Relaxed surfaces of GaZnF5 (C2/c)

Miller indices refer to the conventional cell with roughly a = 7.3 Å, b = 7.2 Å, c = 7.2 Å, beta = 122.0°. A slab's termination, or an adsorbate's site, needn't be the most stable one. Unless it was free, the lattice is the bulk crystal's, which may come from another functional.

A (001) slab (40 F, 8 Ga and 8 Zn atoms), relaxed in r2SCAN with the first 22 atoms held:
56
Lattice="5.1672 0 0 -0.1045 10.3339 0 0 0 26.4068" pbc="T T F"
F 2.275 4.926 11.39
F 2.223 10.093 11.39
Ga 1.264 1.277 11.645
Zn 3.821 3.86 11.645
Ga 1.211 6.444 11.645
Zn 3.769 9.027 11.645
F 0.2 2.794 11.9
F 0.148 7.961 11.9
F 5.153 0.258 12.611
F 5.101 5.425 12.611
F 2.238 1.576 13.203
F 2.186 6.743 13.203
F 3.533 3.841 13.795
F 3.481 9.008 13.795
F 0.999 3.601 14.507
F 0.947 8.768 14.507
Ga 2.527 2.553 14.762
Zn 5.085 5.137 14.762
Ga 2.475 7.72 14.762
Zn 5.033 10.304 14.762
F 4.056 1.505 15.016
F 4.004 6.672 15.016
F 3.921 8.882 7.269
F 0.843 0.998 7.379
F 3.942 6.105 7.894
F 1.414 6.333 7.915
F 1.296 3.75 8.205
F 3.582 1.034 8.305
Ga 4.891 10.085 8.292
Zn 2.756 7.718 8.474
F 1.28 9.052 8.496
Ga 0.159 5.169 8.603
Zn 1.978 1.986 8.688
F 4.291 3.974 9.582
F 4.089 9.118 9.696
F 0.551 0.976 9.895
F 0.161 6.183 10.147
F 2.503 7.414 10.625
F 2.539 2.334 10.68
F 1.475 6.397 15.734
F 1.515 1.314 15.784
F 2.748 3.643 16.241
F 2.83 8.375 16.519
F 4.975 9.954 16.698
F 4.913 4.774 16.879
Zn 1.84 6.933 17.724
Ga 3.651 3.795 17.825
Zn 1.2 1.169 17.944
F 0.1 7.683 18.008
F 2.834 0.136 18.07
F 4.91 2.502 18.14
Ga 4.06 9.165 18.132
F 2.781 5.343 18.385
F 2.374 2.725 18.623
F 2.915 8.023 19.017
F 0.042 10.213 19.138

A (10-2) slab (60 F, 12 Ga and 12 Zn atoms), relaxed in r2SCAN with the first 28 atoms held:
84
Lattice="7.3444 0 0 0 12.5985 0 0 0 23.7027" pbc="T T F"
F 5.521 6.176 10.567
F 1.824 12.475 10.567
F 0.192 1.926 10.915
F 7.153 8.226 10.915
Ga 0 0.038 10.952
Zn 3.672 0.038 10.952
F 3.19 3.188 10.952
F 0.192 4.449 10.989
Ga 0 6.337 10.952
Zn 3.672 6.337 10.952
F 4.154 9.487 10.952
F 7.153 10.748 10.989
F 5.521 0.199 11.337
F 1.824 6.498 11.337
F 5.496 3.036 12.366
F 1.849 9.335 12.366
F 3.864 5.086 12.714
F 3.481 11.385 12.714
F 0.482 0.047 12.751
F 3.481 1.309 12.788
Zn 0 3.197 12.751
Ga 3.672 3.197 12.751
F 6.862 6.347 12.751
F 3.864 7.608 12.788
Zn 0 9.496 12.751
Ga 3.672 9.496 12.751
F 1.849 3.358 13.135
F 5.496 9.657 13.135
F 1.789 6.274 6.771
F 5.556 12.574 6.771
F 1.869 0.221 7.082
F 5.476 6.52 7.082
F 3.918 2.439 7.322
F 3.426 8.738 7.322
Ga 0.002 0.074 7.418
Ga 7.343 6.374 7.418
F 7.194 1.881 7.487
F 7.153 4.572 7.505
F 0.151 8.18 7.487
F 0.191 10.871 7.505
Zn 3.8 0.435 7.567
Zn 3.545 6.734 7.567
F 1.831 3.024 8.802
F 3.53 5.052 8.813
F 5.513 9.324 8.802
F 3.814 11.351 8.813
Ga 3.648 3.172 9.04
Ga 3.697 9.471 9.04
Zn 7.308 3.204 9.099
Zn 0.037 9.503 9.099
F 6.789 0.03 9.181
F 0.556 6.33 9.181
F 3.838 1.247 9.413
F 5.438 3.356 9.445
F 3.507 7.546 9.413
F 1.906 9.655 9.445
F 7.179 1.988 14.29
F 1.766 6.179 14.258
F 0.165 8.287 14.29
F 5.578 12.478 14.258
F 4.228 3.205 14.522
F 3.117 9.504 14.522
Zn 3.709 0.031 14.604
Zn 3.635 6.331 14.604
Ga 0.024 0.063 14.663
Ga 7.32 6.362 14.663
F 1.841 0.211 14.9
F 7.202 4.482 14.89
F 5.503 6.51 14.9
F 0.142 10.782 14.89
Zn 7.217 2.8 16.136
Zn 0.128 9.099 16.136
F 3.823 1.354 16.215
F 3.481 4.963 16.198
F 3.522 7.653 16.215
F 3.864 11.262 16.198
Ga 3.67 3.161 16.284
Ga 3.674 9.46 16.284
F 7.098 0.796 16.381
F 0.246 7.095 16.381
F 1.803 3.014 16.621
F 5.541 9.314 16.621
F 5.461 3.26 16.931
F 1.884 9.559 16.931

A (001) slab (20 F, 4 Ga and 4 Zn atoms), relaxed in r2SCAN with the first 12 atoms held:
28
Lattice="5.1672 0 0 0.0523 5.1669 0 0 0 25.8149" pbc="T T F"
F 2.898 2.565 10.679
F 0.265 2.325 11.39
Ga 3.903 1.277 11.645
Zn 1.346 3.86 11.645
F 2.375 0.228 11.9
F 4.961 5.155 12.611
F 3.614 2.254 13.203
F 1.362 3.572 13.795
F 1.576 1.035 14.507
Ga 2.64 2.553 14.762
Zn 0.082 5.137 14.762
F 3.703 4.071 15.016
F 1.237 4.197 7.274
F 3.956 1.05 7.602
F 4.066 3.657 8.306
Zn 2.338 2.931 8.392
Ga 0.072 5.146 8.389
F 1.224 1.422 8.6
F 1.238 4.193 9.706
F 4.29 0.315 10.132
F 3.89 1.52 15.879
F 1.59 3.024 16.313
F 0.341 5.093 17.482
Zn 3.977 1.25 17.847
Ga 1.474 3.672 18.021
F 2.811 4.894 18.33
F 0.032 2.677 18.585
F 2.59 2.354 18.702

A (20-1) slab (60 F, 12 Ga and 12 Zn atoms), relaxed in r2SCAN with the first 30 atoms held:
84
Lattice="7.2348 0 0 -0.2209 12.656 0 0 0 24.8455" pbc="T T F"
F 2.371 5.099 10.605
F 5.878 11.427 10.605
F 6.049 1.418 11.182
F 2.321 7.746 11.182
F 0.044 4.066 11.313
F 3.551 10.394 11.313
Zn 5.328 3.139 11.514
Ga 3.464 6.303 11.514
Zn 1.6 9.467 11.514
Ga 6.971 12.631 11.514
F 3.377 2.212 11.715
F 6.884 8.54 11.715
F 4.607 4.86 11.846
F 0.879 11.188 11.846
F 1.05 1.178 12.423
F 4.557 7.506 12.423
F 6.847 6.179 12.999
F 3.119 12.507 12.999
F 2.525 5.972 13.13
F 6.031 12.3 13.13
Ga 2.632 1.55 13.332
Zn 0.768 4.714 13.332
Ga 6.139 7.878 13.332
Zn 4.275 11.042 13.332
F 6.246 3.457 13.533
F 2.518 9.785 13.533
F 1.924 3.25 13.664
F 5.431 9.578 13.664
F 4.214 1.923 14.24
F 0.486 8.251 14.24
F 4.238 4.046 6.913
F 0.777 10.869 7.074
F 6.221 1.634 7.302
F 5.129 6.676 7.431
F 2.654 8.078 7.495
F 0.08 8.32 7.564
F 1.805 0.851 7.661
Ga 5.306 3.037 7.853
Ga 1.505 9.435 7.937
Zn -0.03 12.515 7.928
Zn 3.395 6.282 7.961
F 1.79 5.313 8.121
F 5.491 11.692 8.167
F 3.017 10.506 8.379
F 6.493 4.166 8.631
Zn 6.044 7.621 8.905
F 4.33 2.625 9.316
F 5.066 9.218 9.339
Zn 2.556 1.374 9.432
F 1.465 2.972 9.375
F 0.922 9.598 9.634
Ga 4.385 10.938 9.619
Ga 0.821 4.686 9.665
F -0.005 6.341 9.791
F 4.281 6.579 9.807
F 3.56 12.621 9.814
F 0.826 0.301 9.864
F 4.279 4.536 14.96
F 5.438 7.242 14.964
F 0.582 10.993 15.042
F 2.005 0.977 15.059
Ga 5.355 3.022 15.182
Ga 1.574 9.423 15.22
F 4.48 11.701 15.21
Zn 3.621 6.289 15.386
F 6.531 1.633 15.513
F 1.627 5.407 15.516
F 2.74 7.978 15.501
Zn 0.018 12.626 15.924
F 6.523 4.164 16.217
F 2.655 10.369 16.477
F 0.357 8.825 16.645
F 4.304 2.554 16.723
Zn 2.86 1.361 16.913
Zn 5.988 7.79 16.897
Ga 4.387 11.057 16.895
Ga 0.764 4.858 17.002
F 4.539 6.55 17.146
F 6.087 11.695 17.219
F 4.884 9.381 17.419
F 1.201 0.747 17.458
F 3.601 12.472 17.749
F 1.73 3.63 17.763
F 0.087 6.306 17.762

A (100) slab (40 F, 8 Ga and 8 Zn atoms), relaxed in r2SCAN with the first 24 atoms held:
56
Lattice="7.1946 0 0 0 7.3444 0 0 0 25.9106" pbc="T T F"
F 3.983 1.824 11.221
F 0.386 5.521 11.221
Ga 0 0 11.381
Ga 3.597 0 11.381
F 1.799 0.482 11.381
Zn 0 3.672 11.381
Zn 3.597 3.672 11.381
F 5.396 6.862 11.381
F 6.809 1.824 11.54
F 3.212 5.521 11.54
F 1.755 3.481 12.641
F 5.352 3.864 12.641
F 3.624 0.192 13.269
F 0.027 7.153 13.269
F 5.765 1.849 14.371
F 2.168 5.496 14.371
Zn 1.782 0 14.53
Zn 5.379 0 14.53
F 3.581 3.19 14.53
Ga 1.782 3.672 14.53
Ga 5.379 3.672 14.53
F 7.178 4.154 14.53
F 1.396 1.849 14.689
F 4.994 5.496 14.689
F 0.759 0.25 7.022
F 4.356 7.094 7.022
F 2.67 2.067 7.516
F 6.268 5.277 7.516
F 5.498 2.041 7.573
F 1.901 5.304 7.573
Zn 6.15 0.025 7.696
Zn 2.552 7.32 7.696
Ga 2.213 3.656 8.206
Ga 5.811 3.688 8.206
F 0.416 3.159 8.252
F 4.013 4.186 8.252
F 7.005 0.14 9.501
F 3.408 7.205 9.501
F 2.099 3.537 10.044
F 5.697 3.808 10.044
F 3.28 0.136 15.866
F 6.877 7.209 15.866
F 5.569 3.533 16.41
F 1.971 3.812 16.41
Ga 3.166 0.016 17.705
F 4.964 0.513 17.658
F 1.366 6.831 17.658
Ga 6.763 7.328 17.705
Zn 6.424 3.648 18.215
Zn 2.827 3.697 18.215
F 7.076 1.632 18.338
F 3.479 5.713 18.338
F 2.709 1.605 18.394
F 6.306 5.739 18.394
F 4.62 3.422 18.888
F 1.023 3.922 18.888
